Relaxed surfaces of Sr2Th4H13 (P3m1)

Miller indices refer to the conventional cell with roughly a = 3.9 Å, c = 19.9 Å. A slab's termination, or an adsorbate's site, needn't be the most stable one. Unless it was free, the lattice is the bulk crystal's, which may come from another functional.

A (0001) slab (13 H, 2 Sr and 4 Th atoms), relaxed in r2SCAN with the first 10 atoms held:
19
Lattice="3.8873 0 0 -1.9436 3.3665 0 0 0 34.1827" pbc="T T F"
Th 1.944 1.122 12.212
H 0 0 12.961
H 1.944 1.122 14.501
Sr 0 0 15.516
H 0 2.244 16.55
H 0 0 18.095
Th 0 2.244 18.832
H 1.944 1.122 19.642
H 0 2.244 21.278
Th 1.944 1.122 22.09
H 1.944 1.122 7.84
H 0 0 8.575
Th 0 2.244 8.973
H 1.944 1.122 9.896
H 0 2.244 11.356
H 0 0 22.842
H 1.944 1.122 24.369
Sr 0 0 25.402
H 0 2.244 26.363

A (0001) slab (13 H, 2 Sr and 4 Th atoms), relaxed in r2SCAN with the first 9 atoms held:
19
Lattice="3.8873 0 0 -1.9436 3.3665 0 0 0 33.7487" pbc="T T F"
Th 0 2.244 12.068
H 1.944 1.122 13.004
H 0 2.244 14.506
Th 1.944 1.122 15.33
H 0 0 16.079
H 1.944 1.122 17.619
Sr 0 0 18.634
H 0 2.244 19.668
H 0 0 21.213
H 1.944 1.122 7.864
Sr 0 0 8.833
H 0 2.244 9.774
H 1.944 1.122 10.88
H 0 0 11.458
Th 0 2.244 21.951
H 1.944 1.122 22.825
H 0 2.244 24.398
Th 1.944 1.122 25.168
H 0 0 25.931

A (01-12) slab (52 H, 8 Sr and 16 Th atoms), relaxed in r2SCAN with the first 31 atoms held:
76
Lattice="3.8873 0 0 0 20.8141 0 0 0 27.4776" pbc="T T F"
Sr 1.944 1.025 11.874
Th 0 4.518 11.866
Th 1.944 7.968 11.873
Sr 0 11.457 11.866
Th 1.944 14.958 11.855
Th 0 18.404 11.863
H 0 2.368 12.601
H 1.944 5.767 12.625
H 1.944 12.798 12.593
H 0 9.039 12.692
H 0 16.087 12.655
H 1.944 19.458 12.688
H 1.944 3.802 13.297
H 0 4.685 14.181
H 1.944 14.986 14.217
H 0 18.362 14.249
H 1.944 0.852 14.305
H 1.944 7.914 14.263
H 0 11.222 14.318
Th 0 16.047 15.04
Th 1.944 19.493 15.048
Sr 0 2.114 15.06
Th 1.944 5.607 15.052
Th 0 9.057 15.058
Sr 1.944 12.546 15.051
H 1.944 3.457 15.787
H 0 6.856 15.811
H 0 13.887 15.779
H 1.944 17.176 15.84
H 1.944 10.128 15.878
H 0 20.547 15.874
H 0 2.461 7.728
H 0 8.93 7.801
H 1.944 19.353 7.756
H 1.944 5.752 7.935
H 1.944 12.845 7.851
H 0 16.193 7.934
Sr 0 20.677 8.619
Th 1.944 3.475 8.729
Sr 1.944 10.289 8.651
Th 0 13.926 8.729
Th 0 6.791 8.795
Th 1.944 17.242 8.768
H 1.944 1.237 9.27
H 0 11.676 9.286
H 0 4.634 9.45
H 1.944 7.918 9.49
H 1.944 14.996 9.501
H 0 18.332 9.487
H 0 2.708 10.099
H 1.944 3.577 10.971
H 0 13.885 11.004
H 0 6.803 11.073
H 1.944 10.136 11.075
H 1.944 17.258 11.057
H 0 20.574 11.062
H 0 4.865 16.463
H 1.944 5.822 17.288
H 0 8.967 17.439
H 0 16.107 17.413
H 1.944 19.445 17.399
H 0 1.949 17.588
H 1.944 12.371 17.609
Th 1.944 17.2 18.125
Th 1.944 10.105 18.152
Sr 0 13.733 18.241
Th 0 20.518 18.165
Sr 1.944 3.326 18.27
Th 0 6.677 18.266
H 1.944 7.928 18.829
H 1.944 0.797 19.047
H 0 4.508 18.974
H 0 11.191 19.024
H 0 18.251 18.959
H 1.944 15.083 19.124
H 1.944 5.88 19.371

A (01-13) slab (52 H, 8 Sr and 16 Th atoms), relaxed in r2SCAN with the first 31 atoms held:
76
Lattice="3.8873 0 0 -1.9436 22.1335 0 0 0 28.2425" pbc="T T F"
H 0 0.118 11.864
Th 0 4.931 11.918
H 0 9.524 12.085
H 0 18.974 12.284
Sr 1.944 1.476 12.429
H 1.944 6.276 12.489
H 1.944 15.629 12.738
Th 1.944 20.208 12.912
H 0 2.909 12.955
H 1.944 4.429 13.437
H 0 11.919 13.379
Th 0 16.797 13.4
H 0 21.37 13.577
H 1.944 8.637 13.801
Sr 1.944 13.334 13.915
H 1.944 18.03 14.029
H 0 5.429 14.185
Th 0 9.882 14.424
H 0 14.766 14.441
H 1.944 1.654 14.859
Th 1.944 6.467 14.914
H 1.944 11.06 15.081
H 1.944 20.51 15.279
Sr 0 3.012 15.424
H 0 7.813 15.485
H 0 17.165 15.733
Th 0 21.744 15.907
H 1.944 4.446 15.95
H 0 5.965 16.432
H 1.944 13.455 16.375
Th 1.944 18.333 16.395
H 1.944 5.542 7.906
H 0 2.237 8.116
Th 0 6.633 8.671
H 0 20.559 8.714
Th 1.944 3.406 8.958
H 1.944 7.872 9.102
H 1.944 17.47 9.337
Sr 1.944 21.98 9.396
H 0 4.64 9.507
H 1.944 1.286 9.848
H 0 14.16 9.756
Th 0 18.62 10.019
H 1.944 10.408 10.342
H 0 2.856 10.421
Th 1.944 15.345 10.468
H 1.944 19.796 10.576
H 0 7.089 10.866
Sr 0 11.752 10.914
H 0 16.51 11.071
H 1.944 3.838 11.168
Th 1.944 8.374 11.426
H 1.944 13.228 11.364
H 0 0.796 16.601
H 0 10.103 16.788
Sr 0 14.883 16.979
H 0 19.601 17.021
H 1.944 7.003 17.094
Th 1.944 11.324 17.318
H 1.944 16.307 17.496
H 0 3.238 17.937
Th 0 7.972 17.95
H 0 12.462 17.959
H 0 22.102 18.225
H 1.944 9.288 18.348
Sr 1.944 4.68 18.428
H 1.944 18.822 18.719
Th 0 1.12 18.856
H 0 5.938 18.965
H 1.944 7.336 19.157
Th 0 20.004 19.281
H 0 15.273 19.513
H 1.944 2.327 19.573
Sr 1.944 16.691 19.888
H 1.944 21.139 19.976
H 0 18.108 20.642
